Relaxed structures from a DFT study of these cases:
- the reaction Sc* + F* + CH4(g) → Sc(CH3)* + HF(g) at a top Sc atom (originally bonded to 6 F) on ScF3(100) at its sixfold site
- the reaction Sc(CH3)* + 2 F* → Sc vacancy + ScF2(CH3)(g) at a top Sc atom (originally bonded to 6 F) on ScF3(100) at its sixfold site
- the reaction Sc* + 3 F* → Sc vacancy + ScF3(g) at a top Sc atom (originally bonded to 6 F) on ScF3(100) at its sixfold site
- the reaction Sc* + 3 F* + CH4(g) → Sc vacancy + ScF2(CH3)(g) + HF(g) at a top Sc atom (originally bonded to 6 F) on ScF3(100) at its sixfold site
- the etch reaction ScF3(s) + CH4(g) → ScF2(CH3)(g) + HF(g) of bulk ScF3 (Pm-3m)
- the reaction Sc* + F* + Al(CH3)3(g) → Sc(CH3)* + AlF(CH3)2(g) at a top Sc atom (originally bonded to 6 F) on ScF3(100) at its sixfold site
- the reaction Sc* + 3 F* + Al(CH3)3(g) → Sc vacancy + ScF2(CH3)(g) + AlF(CH3)2(g) at a top Sc atom (originally bonded to 6 F) on ScF3(100) at its sixfold site
- a top Sc atom (originally bonded to 6 F) carrying 1 CH3 (the surface has 1 F fewer) on ScF3(100) at its sixfold site

They can include metastable forms and reference structures, such as a clean host or a free molecule. Learned potentials proposed many of the starting structures, and made any amorphous part.

A slab (CF89H3Sc30), relaxed in r2SCAN+rVV10 with the first 35 atoms held:
123
Lattice="12.7155 0 0 0 12.7155 0 0 0 32.5" pbc="T T F"
F 8.837 1.39 6.002
F 1.21 3.934 6.002
F 6.298 6.477 6
F 11.379 9.02 6.001
F 3.749 11.561 6.002
Sc 8.912 1.263 7.825
Sc 1.282 3.806 7.824
Sc 6.368 6.349 7.822
Sc 11.455 8.892 7.823
Sc 3.825 11.435 7.824
F 10.866 0.598 7.906
F 0.639 1.844 7.917
F 3.237 3.141 7.907
F 5.725 4.387 7.915
F 8.323 5.684 7.906
F 10.812 6.931 7.918
F 0.694 8.227 7.903
F 3.183 9.474 7.919
F 5.78 10.771 7.904
F 8.268 12.017 7.918
F 4.487 0.663 8.087
F 6.963 1.904 8.101
F 9.573 3.205 8.089
F 12.049 4.447 8.099
F 1.943 5.748 8.091
F 4.419 6.989 8.096
F 7.029 8.292 8.088
F 9.506 9.533 8.1
F 12.117 10.835 8.087
F 1.877 12.076 8.102
Sc 0.005 0.001 8.293
Sc 5.091 2.544 8.293
Sc 10.177 5.087 8.293
Sc 2.548 7.63 8.292
Sc 7.634 10.173 8.293
F 8.976 1.149 9.974
F 1.349 3.692 9.973
F 6.433 6.237 9.973
F 11.515 8.772 9.974
F 3.898 11.322 9.975
F 12.636 0.144 10.205
F 5.01 2.677 10.208
F 10.101 5.228 10.209
F 2.471 7.765 10.207
F 7.554 10.309 10.209
Sc 8.911 1.263 11.927
Sc 1.281 3.802 11.927
Sc 6.367 6.348 11.927
Sc 11.453 8.894 11.927
Sc 3.82 11.434 11.928
F 4.444 0.638 12.011
F 6.989 1.883 11.984
F 9.53 3.185 11.999
F 12.075 4.428 11.987
F 1.902 5.724 11.999
F 4.446 6.968 11.99
F 6.985 8.27 12.002
F 9.529 9.51 11.996
F 12.071 10.811 11.98
F 1.902 12.054 11.969
F 10.813 0.649 12.214
F 0.665 1.9 12.198
F 3.187 3.19 12.217
F 5.752 4.443 12.196
F 8.273 5.735 12.212
F 10.836 6.988 12.212
F 0.642 8.275 12.211
F 3.208 9.527 12.201
F 5.725 10.821 12.22
F 8.293 12.073 12.203
Sc 5.097 2.533 12.271
Sc 10.183 5.078 12.272
Sc 2.551 7.618 12.27
Sc 7.635 10.164 12.273
Sc 0.009 12.704 12.273
F 8.823 1.413 13.992
F 1.192 3.945 13.992
F 6.285 6.487 13.994
F 11.382 9.059 13.994
F 3.713 11.578 13.996
F 5.175 2.428 14.226
F 10.248 4.961 14.227
F 2.616 7.495 14.224
F 7.688 10.049 14.228
F 0.082 12.573 14.211
Sc 8.91 1.27 15.905
Sc 1.279 3.805 15.905
Sc 6.364 6.356 15.908
Sc 11.45 8.906 15.907
Sc 3.807 11.441 15.91
F 10.775 0.618 16.104
F 0.688 1.922 16.135
F 3.154 3.174 16.087
F 5.762 4.476 16.129
F 8.236 5.717 16.104
F 10.843 7.023 16.115
F 0.602 8.251 16.092
F 3.206 9.556 16.097
F 5.677 10.799 16.121
F 8.291 12.107 16.106
F 4.453 0.57 16.263
F 7.058 1.87 16.305
F 9.547 3.112 16.286
F 12.14 4.404 16.294
F 1.911 5.648 16.29
F 4.508 6.952 16.291
F 6.995 8.2 16.291
F 9.592 9.503 16.277
F 12.094 10.733 16.349
Sc 5.1 2.529 16.373
Sc 10.187 5.076 16.374
Sc 2.551 7.612 16.37
Sc 7.634 10.164 16.374
F 1.966 12.034 16.371
Sc 0.007 12.703 16.428
F 5.002 2.636 18.196
F 10.12 5.197 18.197
F 2.478 7.752 18.192
F 7.588 10.293 18.198
C 12.536 0.227 18.572
H 12.228 1.247 18.833
H 11.787 12.263 18.995
H 0.764 0.032 19.096
